Relaxed surfaces of CsMo6S12 (P-1)

Miller indices refer to the conventional cell with roughly a = 6.6 Å, b = 8.6 Å, c = 9.2 Å, alpha = 105.1°, beta = 85.1°, gamma = 102.0°. A slab's termination, or an adsorbate's site, needn't be the most stable one. Unless it was free, the lattice is the bulk crystal's, which may come from another functional.

A (001) slab (2 Cs, 12 Mo and 24 S atoms), relaxed in RPBE:
38
Lattice="8.7022 0 0 2.8054 12.9701 0 0 0 25.6277" pbc="T T F"
Cs 7.646 0.032 8.601
S 0.765 2.069 11.087
S 7.019 4.235 11.09
S 4.585 6.404 11.087
S 2.157 8.569 11.087
S 8.442 10.73 11.089
S 6.006 12.88 11.09
S 6.303 0.991 11.526
S 3.883 3.149 11.507
S 1.447 5.31 11.49
S 7.712 7.467 11.491
S 5.286 9.629 11.494
S 2.862 11.774 11.525
Mo 2.419 1.469 12.748
Mo 8.68 3.629 12.739
Mo 6.229 5.802 12.735
Mo 3.788 7.973 12.74
Mo 10.074 10.126 12.759
Mo 7.644 12.284 12.753
Mo 8.39 0.857 12.892
Mo 5.939 3.03 12.889
Mo 3.498 5.19 12.88
Mo 9.78 7.345 12.874
Mo 7.351 9.503 12.869
Mo 4.934 11.656 12.888
S 4.47 1.349 14.137
S 2.034 3.51 14.121
S 8.315 5.668 14.101
S 5.86 7.856 14.102
S 3.437 10 14.133
S 9.712 12.162 14.137
S 1.331 0.255 14.541
S 7.6 2.424 14.538
S 5.152 4.59 14.541
S 2.716 6.749 14.537
S 8.982 8.899 14.539
S 6.565 11.06 14.541
Cs 6.973 6.627 17.027

A (001) slab with H added as an adsorbate (2 Cs, 1 H, 12 Mo and 24 S atoms), relaxed in RPBE with the first 19 atoms held:
39
Lattice="8.7022 0 0 2.8054 12.9701 0 0 0 25.6277" pbc="T T F"
Cs 7.646 0.032 7.351
S 0.765 2.069 9.837
S 7.019 4.235 9.84
S 4.585 6.404 9.837
S 2.157 8.569 9.837
S 8.442 10.73 9.839
S 6.006 12.88 9.84
S 1.447 5.31 10.24
S 7.712 7.467 10.241
S 5.286 9.629 10.244
S 6.303 0.991 10.276
S 3.883 3.149 10.257
S 2.862 11.774 10.275
Mo 2.419 1.469 11.498
Mo 8.68 3.629 11.489
Mo 6.229 5.802 11.485
Mo 3.788 7.973 11.49
Mo 10.074 10.126 11.509
Mo 7.644 12.284 11.503
Mo 8.423 0.893 11.639
Mo 5.93 3.039 11.63
Mo 3.488 5.202 11.628
Mo 9.78 7.353 11.626
Mo 7.361 9.496 11.617
Mo 4.953 11.642 11.631
S 8.315 5.67 12.848
S 9.737 12.191 12.802
S 4.468 1.346 12.885
S 2.034 3.509 12.868
S 5.859 7.855 12.852
S 3.437 9.998 12.882
S 1.348 0.258 13.286
S 7.603 2.439 13.286
S 5.144 4.586 13.287
S 2.716 6.752 13.29
S 8.994 8.906 13.292
S 6.574 11.065 13.291
H 9.63 12.04 14.147
Cs 6.891 6.521 15.752

A (001) slab with OH added as an adsorbate (2 Cs, 1 H, 12 Mo, 1 O and 24 S atoms), relaxed in RPBE with the first 19 atoms held:
40
Lattice="8.7022 0 0 2.8054 12.9701 0 0 0 25.6277" pbc="T T F"
Cs 7.646 0.032 7.351
S 0.765 2.069 9.837
S 7.019 4.235 9.84
S 4.585 6.404 9.837
S 2.157 8.569 9.837
S 8.442 10.73 9.839
S 6.006 12.88 9.84
S 1.447 5.31 10.24
S 7.712 7.467 10.241
S 5.286 9.629 10.244
S 6.303 0.991 10.276
S 3.883 3.149 10.257
S 2.862 11.774 10.275
Mo 2.419 1.469 11.498
Mo 8.68 3.629 11.489
Mo 6.229 5.802 11.485
Mo 3.788 7.973 11.49
Mo 10.074 10.126 11.509
Mo 7.644 12.284 11.503
Mo 8.382 0.866 11.641
Mo 5.935 3.039 11.637
Mo 3.519 5.18 11.629
Mo 9.823 7.362 11.624
Mo 7.349 9.503 11.61
Mo 4.928 11.663 11.635
S 8.329 5.697 12.738
S 5.863 7.841 12.84
S 4.466 1.352 12.884
S 2.035 3.513 12.871
S 3.441 9.995 12.885
S 9.712 12.161 12.884
S 1.327 0.257 13.289
S 7.601 2.428 13.292
S 5.155 4.601 13.292
S 2.74 6.752 13.289
S 9.007 8.914 13.281
S 6.563 11.058 13.29
O 8.277 5.579 14.451
H 8.327 4.614 14.62
Cs 6.868 8.249 15.93
